Relaxed structures: amorphous Co69Fe20B11

A learned potential made each cell by melting and quenching, and DFT then relaxed it at 0 K.

A cell of the glass, with its volume free (11 B, 69 Co and 20 Fe atoms), relaxed in r2SCAN:
100
Lattice="10.1788 0 0 0 10.1788 0 0 0 10.1788" pbc="T T T"
Co 6.191 0.709 0.028
Co 8.887 3.881 0.076
Co 0.627 5.839 0.226
B 0.729 3.883 0.262
B 4.972 9.261 0.611
Co 6.859 8.381 0.822
Fe 2.091 2.575 1
Co 3.042 8.578 0.977
Co 4.794 4.88 1.061
Co 4.049 0.78 1.215
B 1.91 6.884 1.321
Co 5.996 2.563 1.447
Fe 8.773 5.895 1.361
Co 0.569 8.42 1.533
Co 8.564 9.855 1.499
B 3.707 6.625 1.645
Co 0.474 1.066 1.778
Co 2.352 4.97 1.998
Fe 8.365 1.971 2.176
Co 10.149 3.733 2.207
Co 7.439 4.171 2.197
Co 6.446 6.323 2.184
Co 6.143 0.228 2.327
B 2.761 1.459 2.502
Co 3.856 3.111 2.553
Co 4.849 8.223 2.571
Fe 8.701 7.808 2.696
Co 2.25 9.84 2.748
B 5.563 4.065 2.92
Co 0.503 6.249 2.86
B 6.856 8.602 2.941
Co 2.547 7.515 3.206
Fe 4.3 5.63 3.48
Co 0.056 9.515 3.553
Co 7.981 0.308 3.91
Co 4.116 0.88 3.923
Fe 6.292 2.152 3.875
B 2.685 4.313 3.949
Fe 1.936 2.357 4.044
Fe 8.678 5.772 4.019
Co 9.963 1.621 4.128
B 3.693 9.091 4.052
Co 8.416 3.297 4.223
Co 6.361 7.017 4.339
Co 0.482 4.302 4.477
Fe 6.523 4.763 4.63
Fe 5.808 9.479 4.63
Co 4.427 3.308 4.862
Fe 0.284 7.533 4.934
Co 8.176 8.402 4.879
Co 2.259 6.003 5.015
Co 4.097 7.474 5.142
Co 2.038 9.211 5.189
B 1.194 0.808 5.35
Co 9.75 9.926 5.847
Co 8.208 1.663 5.905
Co 5.461 1.199 6.039
Co 2.365 3.783 6.011
Fe 3.008 1.443 6.119
Co 4.647 5.338 6.149
Co 8.801 4.342 6.216
Co 8.239 6.625 6.307
Co 6.574 3.238 6.378
Co 0.425 2.387 6.492
Co 0.408 5.776 6.509
Co 6.107 7.809 6.453
Co 4.091 9.419 6.522
Co 7.418 9.688 6.741
Fe 2.019 7.692 7.049
Co 4.48 3.226 7.42
Co 6.699 5.24 7.486
Co 1.526 0.073 7.607
Co 2.638 5.383 7.582
Co 9.718 8.131 7.592
Co 4.397 7.13 7.721
Co 9.304 0.742 7.866
Fe 6.762 1.371 7.995
Co 8.565 3.064 8.025
Co 2.36 2.523 8.222
Co 0.591 4.243 8.346
Fe 4.219 0.974 8.376
Co 8.958 5.723 8.513
B 0.817 6.421 8.466
Fe 7.241 7.411 8.493
Co 5.677 9.178 8.583
Co 4.747 5.08 8.861
Fe 3.395 8.921 8.868
Co 7.948 9.574 9.131
Fe 6.532 3.448 9.343
Co 0.386 2.11 9.358
Co 1.218 8.185 9.426
Co 2.898 6.579 9.634
Co 2.618 4.34 9.728
Co 2.203 0.492 9.946
Co 10.122 9.995 9.883
Fe 8.325 1.607 10.031
Co 4.261 2.742 10.015
Co 6.929 5.652 10.083
Co 9.059 7.716 10.089
Fe 5.037 7.229 10.169

A cell of the glass, with its volume free (11 B, 69 Co and 20 Fe atoms), relaxed in r2SCAN:
100
Lattice="10.1852 0 0 0 10.1852 0 0 0 10.1852" pbc="T T T"
Co 8.782 4.287 0.181
Fe 9.902 6.651 0.596
Co 4.406 8.727 0.624
Co 3.177 6.175 0.676
Fe 2.006 8.116 0.953
Co 9.604 2.139 1.12
Co 6.717 7.976 1.062
B 2.665 4.323 1.257
Fe 5.528 1.887 1.361
Co 0.244 9.754 1.393
Fe 2.918 0.173 1.502
Fe 4.911 4.481 1.541
B 1.223 1.392 1.605
Co 7.916 0.324 1.732
Fe 7.203 5.75 1.655
Co 3.237 2.502 1.888
Co 7.477 3.033 1.917
Co 1.1 3.385 2.228
Co 1.234 5.874 2.245
Co 9.295 4.844 2.35
Co 4.787 7.037 2.266
Fe 8.77 7.888 2.4
Fe 5.617 9.706 2.495
B 2.806 7.093 2.634
Fe 0.955 8.233 3.135
Fe 3.176 5 3.268
Co 1.6 0.723 3.407
Co 9.123 2.01 3.369
Co 3.302 8.901 3.382
Co 4.085 1.083 3.515
Co 5.846 5.442 3.604
Co 6.67 7.771 3.561
Fe 4.945 3.307 3.723
B 8.082 6.242 3.693
Co 9.607 9.927 3.673
Fe 6.637 1.689 3.873
Fe 7.793 4.149 3.987
Co 7.453 9.797 4.211
Co 0.021 6.072 4.254
Co 2.614 2.851 4.4
Co 0.238 3.758 4.392
Co 2.226 6.891 4.577
Co 4.723 7.382 4.848
Co 8.829 7.786 4.952
Co 5.014 9.773 5.003
Fe 0.376 1.445 5.287
Co 4.212 5.2 5.422
B 3.141 8.621 5.437
Co 1.004 9.061 5.442
Co 2.733 0.605 5.535
Co 6.885 6.263 5.47
Co 8.36 2.534 5.567
Co 4.733 1.852 5.772
Co 1.842 4.758 5.83
Fe 6.279 3.841 5.955
Co 8.879 5.133 6.015
Co 8.939 9.87 6.049
Co 6.603 8.606 6.198
Co 6.776 0.957 6.257
B 2.043 2.59 6.319
Co 0.495 6.922 6.539
B 4.429 8.404 6.716
Co 0.035 3.356 6.775
Co 2.98 6.88 6.761
Co 3.922 3.581 6.976
B 7.256 5.487 7.321
Co 5.434 6.617 7.29
Fe 8.249 7.444 7.329
Co 2.535 9.225 7.307
Fe 1.04 1.074 7.585
Co 8.895 1.493 7.578
B 1.634 5.535 7.678
Co 5.06 10.058 7.687
Co 0.035 9.033 7.821
Co 3.282 1.509 7.871
Fe 7.891 3.589 7.957
Co 1.892 3.575 8.129
Co 7.579 9.931 8.135
Co 5.611 4.548 8.222
Fe 9.806 5.36 8.301
Co 5.799 2.1 8.381
Co 3.448 5.476 8.595
Co 3.809 7.901 8.801
Co 6.178 8.198 8.841
Co 1.519 7.138 8.898
B 9.623 7.386 8.864
Co 10.032 2.904 9.099
Co 7.664 6.186 9.3
Co 9.787 0.519 9.547
Co 2.015 9.793 9.452
Co 3.887 3.398 9.742
Co 7.729 1.804 9.844
B 0.346 8.589 9.843
Co 4.12 0.92 9.888
Co 1.823 2.01 10.025
Co 5.348 6.243 10.018
Fe 8.437 8.763 10.011
Co 6.501 3.905 10.134
Co 1.282 4.776 10.058
Co 6.22 10.178 10.126

A cell of the glass, with its volume free (11 B, 69 Co and 20 Fe atoms), relaxed in r2SCAN:
100
Lattice="10.1902 0 0 0 10.1902 0 0 0 10.1902" pbc="T T T"
B 3.158 0.865 0.061
Fe 4.455 7.728 0.239
Co 6.862 2.055 0.31
Fe 4.985 0.01 0.396
Co 3.921 5.149 0.401
Fe 4.468 2.569 0.53
Co 6.801 6.227 0.548
B 7.143 0.059 0.557
Co 8.791 8.892 0.578
Fe 0.081 2.799 0.9
Fe 9.433 5.971 0.866
Co 2.646 9.314 0.974
Co 8.106 4.023 1.149
Co 0.409 0.158 1.241
Co 1.51 5.128 1.187
Co 0.693 7.792 1.18
Co 2.199 1.768 1.492
B 2.873 3.646 1.545
Co 6.459 8.7 1.817
Co 5.761 4.073 1.899
Co 2.848 7.04 1.869
Co 8.349 0.785 2.068
B 7.211 2.604 2.256
B 9.79 4.525 2.321
Fe 5.188 6.428 2.261
Co 8.264 7.364 2.288
Co 5.872 0.964 2.389
Co 4.38 8.835 2.882
Co 4.023 2.694 3.03
Fe 1.281 3.463 3.118
Co 0.615 6.283 3.071
Co 2.951 0.513 3.214
Co 0.51 1.231 3.229
Fe 3.278 4.993 3.15
Fe 7.678 5.133 3.172
Co 1.732 8.696 3.193
Co 9.639 9.136 3.218
Co 8.968 2.93 3.265
Co 6.282 2.888 4.004
Co 6.469 7.208 3.957
Co 7.103 9.491 3.954
Co 5.363 5.051 4.322
Co 3.517 7.015 4.363
Co 8.905 7.173 4.424
Co 8.685 0.968 4.541
Co 4.894 0.898 4.607
Co 9.717 4.846 4.575
Co 2.392 1.993 4.964
Co 1.814 4.682 5.063
Co 0.796 0.089 5.187
B 6.847 1.453 5.179
Fe 1.188 7.279 5.161
Co 5.104 8.67 5.201
Co 2.899 9.361 5.206
Co 4.165 3.417 5.406
Co 0.15 2.503 5.597
Co 7.932 3.316 5.596
Co 7.567 5.568 5.592
Co 9.147 9.143 5.755
Co 5.382 6.588 6.104
Co 7.292 7.84 6.11
Fe 6.727 9.993 6.292
Fe 3.514 5.398 6.487
Co 5.693 2.076 6.74
Co 9.385 6.831 6.698
Co 4.356 0.003 6.834
B 3.58 2.139 6.797
Fe 8.345 1.339 6.89
Co 6.039 4.445 6.899
Co 9.584 4.476 6.931
Co 3.261 7.725 6.925
Co 2.132 0.722 7.07
Co 1.929 3.457 7.179
Co 1.35 5.994 7.242
Co 1.053 8.485 7.182
Co 10.185 0.36 7.562
Fe 5.41 8.389 7.802
Fe 7.134 6.427 8.033
Co 8.456 8.875 8.114
Co 7.509 2.974 8.171
Co 4.193 3.709 8.155
Co 10.062 2.704 8.354
Co 4.746 6.154 8.546
Fe 6.457 0.502 8.605
Co 4.018 1.383 8.607
B 2.78 5.086 8.612
B 5.666 2.482 8.845
Co 3.079 9.318 8.794
Co 10.045 7.045 8.936
Co 8.601 4.948 9.094
Co 0.757 4.861 9.166
Co 1.413 1.185 9.375
Co 2.268 7.024 9.436
Fe 0.715 9.153 9.395
Fe 8.895 0.824 9.577
Fe 6.138 4.356 9.628
Co 2.356 3.289 9.719
B 8.257 7.157 9.709
Fe 6.68 8.456 9.672
B 8.601 2.956 9.786

A cell of the glass, with its volume free (11 B, 69 Co and 20 Fe atoms), relaxed in r2SCAN:
100
Lattice="10.1813 0 0 0 10.1813 0 0 0 10.1813" pbc="T T T"
Co 9.407 5.943 0.181
Co 5.866 7.731 0.348
Co 5.076 4.143 0.397
Co 3.24 5.478 0.361
Co 7.012 5.464 0.364
B 1.225 6.775 0.429
Co 7.268 2.877 0.515
Co 0.007 3.08 0.474
Co 2.526 2.915 0.648
Co 1.416 8.876 0.932
Co 3.3 0.667 1.036
Co 8.131 8.013 1.035
Fe 6.157 0.066 1.078
Co 8.532 1.151 1.402
Fe 1.089 4.987 1.474
Co 4.038 8.697 1.53
Co 5.073 2.213 1.923
Co 0.895 1.116 1.965
Co 8.817 4.572 2.116
Co 4.739 6.293 2.067
Co 2.389 7.073 2.108
Co 10.072 7.088 2.165
B 9.445 2.661 2.41
Fe 3.512 4.235 2.443
Fe 6.125 4.335 2.448
Co 7.308 6.348 2.502
Fe 9.822 9.434 2.643
Fe 6.019 8.285 2.792
Co 1.107 3.245 2.941
Co 2.946 1.884 3.066
Co 7.449 2.587 3.109
B 8.257 8.068 3.146
Co 2.42 9.597 3.068
Co 7.464 10.084 3.135
Co 4.893 0.233 3.257
B 3.226 5.981 3.605
Co 1.263 5.492 3.697
Co 9.334 1.39 4
Co 3.928 7.89 3.99
Co 4.989 2.633 4.163
Co 9.088 6.382 4.185
Fe 1.062 7.794 4.24
Co 9.514 3.92 4.375
Co 7.289 4.768 4.417
Fe 5.083 5.663 4.545
Co 6.957 7.31 4.71
Co 0.849 10.13 4.712
Co 3.1 4.066 4.758
Co 3.296 0.683 5
Co 6.981 1.266 4.975
Co 1.305 2.175 5.086
Fe 8.525 9.175 5.074
B 1.14 4.135 5.217
Fe 5.477 9.196 5.269
B 8.2 2.829 5.377
Co 2.688 6.321 5.522
B 5.115 1.284 5.776
Co 2.612 8.832 5.82
Co 0.33 5.829 5.876
Fe 5.992 3.54 5.976
Fe 9.269 0.899 6.375
Fe 3.389 2.5 6.527
Co 8.749 7.16 6.524
B 7.066 8.3 6.508
Fe 8.17 4.766 6.633
Co 6.309 6.303 6.747
Co 0.357 8.746 6.654
Co 10.044 3.263 6.77
Co 4.35 4.947 6.818
Co 6.661 0.194 6.929
Co 2.004 4.537 7.039
Co 1.405 0.902 7.078
Fe 4.098 7.476 7.111
Co 4.128 10.132 7.115
Co 7.686 2.446 7.351
Fe 1.675 7.009 7.565
Co 5.392 2.019 7.731
Co 8.416 9.165 7.91
Co 9.87 5.678 8.057
Co 5.96 8.478 8.182
B 0.073 9.929 8.264
Co 6.308 4.17 8.42
B 3.157 5.745 8.377
Co 2.216 9.287 8.363
Co 1.294 2.824 8.574
Fe 7.691 6.832 8.738
Co 3.167 1.381 8.765
Fe 9.32 1.665 8.81
Co 3.664 3.733 8.755
Co 5.102 6.11 8.957
Co 8.605 4.05 9.07
Co 7.093 0.778 9.189
Co 0.182 7.914 9.192
Co 1.383 5.001 9.336
Co 4.517 9.717 9.466
B 7.295 8.994 9.642
Fe 3.157 7.624 9.724
Fe 1.186 0.726 9.85
Co 5.128 1.916 9.922
Co 9.232 9.75 10.162
